Relaxed structures: Pnma Ca2Ge(001) on R-3m Ba2PCl(01-12)

1 cell of Ca2Ge(001) on 1 of Ba2PCl(01-12), with [010] along [2-1-10]; the film is strained by +3.9% and −3.7% in the plane and +0.5% along its normal. The learned potential PET-MAD placed the film on the substrate, for up to three pairs of terminations. DFT then relaxed up to 6 Å on each side of the interface, with the rest of the substrate held and the rest of the film rigid, and the same atoms of each slab alone.

The interface (12 Ba, 20 Ca, 6 Cl, 10 Ge and 6 P atoms), relaxed in r2SCAN+rVV10:
54
Lattice="4.6446 0 0 0 7.9108 0 0 0 57.6" pbc="T T F"
Ba 0.003 2.536 6.863
P 2.322 1.326 8.298
Cl 4.643 5.076 8.558
Ba 0.004 0.014 10.097
Ba 2.324 3.689 10.415
P 0 2.457 12.161
Cl 2.322 6.412 12.161
Ba 2.322 1.327 13.993
Ba 0 4.951 14.112
P 2.322 3.821 15.945
Cl 0 7.776 15.945
Ba 0 2.69 17.777
Ba 2.322 6.314 17.896
Cl 2.322 1.228 19.729
P 0 5.184 19.729
Ba 2.322 4.053 21.561
Ba 0 7.678 21.68
Cl 0.004 2.563 23.501
P 2.326 6.543 23.536
Ba 0.006 5.333 25.261
Ba 2.328 1.06 25.552
Cl 2.33 3.815 26.691
P 0.01 0.412 27.714
Ba 2.335 6.203 28.525
Ca 2.349 2.42 29.354
Ge 0.021 4.407 30.289
Ca 0.019 7.701 30.613
Ca 2.344 5.134 31.965
Ge 2.342 0.385 32.221
Ca 0.022 2.587 32.798
Ca 0.022 6.521 34.181
Ge 2.343 4.316 34.782
Ca 2.345 1.197 35.103
Ca 0.022 3.586 36.438
Ge 0.022 0.463 36.76
Ca 2.345 6.194 37.354
Ca 2.349 2.241 38.706
Ge 0.025 4.416 39.305
Ca 0.024 7.535 39.624
Ca 2.347 5.147 40.963
Ge 2.345 0.358 41.282
Ca 0.024 2.538 41.884
Ca 0.02 6.494 43.231
Ge 2.343 4.316 43.828
Ca 2.345 1.197 44.15
Ca 0.022 3.586 45.485
Ge 0.022 0.463 45.807
Ca 2.348 6.211 46.409
Ca 2.347 2.229 47.744
Ge 0.02 4.367 48.453
Ca 0.023 7.43 48.617
Ge 2.342 0.413 50.128
Ca 2.342 5.32 50.129
Ca 0.022 2.071 50.761

The slab of R-3m Ba2PCl(01-12) alone (12 Ba, 6 Cl and 6 P atoms), relaxed in r2SCAN+rVV10:
24
Lattice="4.6446 0 0 0 7.9108 0 0 0 35.84" pbc="T T F"
Ba 0.003 2.536 6.941
P 2.322 1.326 8.376
Cl 4.643 5.076 8.636
Ba 0.004 0.014 10.175
Ba 2.324 3.689 10.493
P 0 2.457 12.239
Cl 2.322 6.412 12.239
Ba 2.322 1.327 14.071
Ba 0 4.951 14.19
P 2.322 3.821 16.023
Cl 0 7.776 16.023
Ba 0 2.69 17.855
Ba 2.322 6.314 17.974
Cl 2.322 1.228 19.807
P 0 5.184 19.807
Ba 2.322 4.053 21.639
Ba 0 7.678 21.759
Cl 4.644 2.504 23.633
P 2.322 6.571 23.583
Ba 4.644 5.29 25.321
Ba 2.321 1.059 25.685
Cl 2.322 3.915 27.122
P 4.643 7.617 27.495
Ba 2.321 6.377 28.892

The strained slab of Pnma Ca2Ge(001) alone (20 Ca and 10 Ge atoms), relaxed in r2SCAN+rVV10:
30
Lattice="4.6446 0 0 0 7.9108 0 0 0 34.56" pbc="T T F"
Ca 2.35 2.691 6.828
Ge 0.029 4.35 7.445
Ca 0.028 7.372 7.443
Ca 2.351 5.254 8.961
Ge 2.351 0.406 9.118
Ca 0.029 2.537 9.813
Ca 0.029 6.467 11.196
Ge 2.35 4.302 11.771
Ca 2.352 1.183 12.092
Ca 0.029 3.572 13.427
Ge 0.029 0.449 13.749
Ca 2.352 6.18 14.344
Ca 2.356 2.227 15.696
Ge 0.032 4.402 16.294
Ca 0.03 7.522 16.614
Ca 2.354 5.133 17.953
Ge 2.352 0.345 18.271
Ca 0.03 2.524 18.873
Ca 0.027 6.48 20.22
Ge 2.35 4.302 20.818
Ca 2.352 1.183 21.139
Ca 0.029 3.572 22.474
Ge 0.029 0.449 22.796
Ca 2.355 6.197 23.399
Ca 2.354 2.215 24.733
Ge 0.027 4.353 25.442
Ca 0.03 7.417 25.606
Ge 2.349 0.4 27.117
Ca 2.349 5.306 27.118
Ca 0.029 2.057 27.751
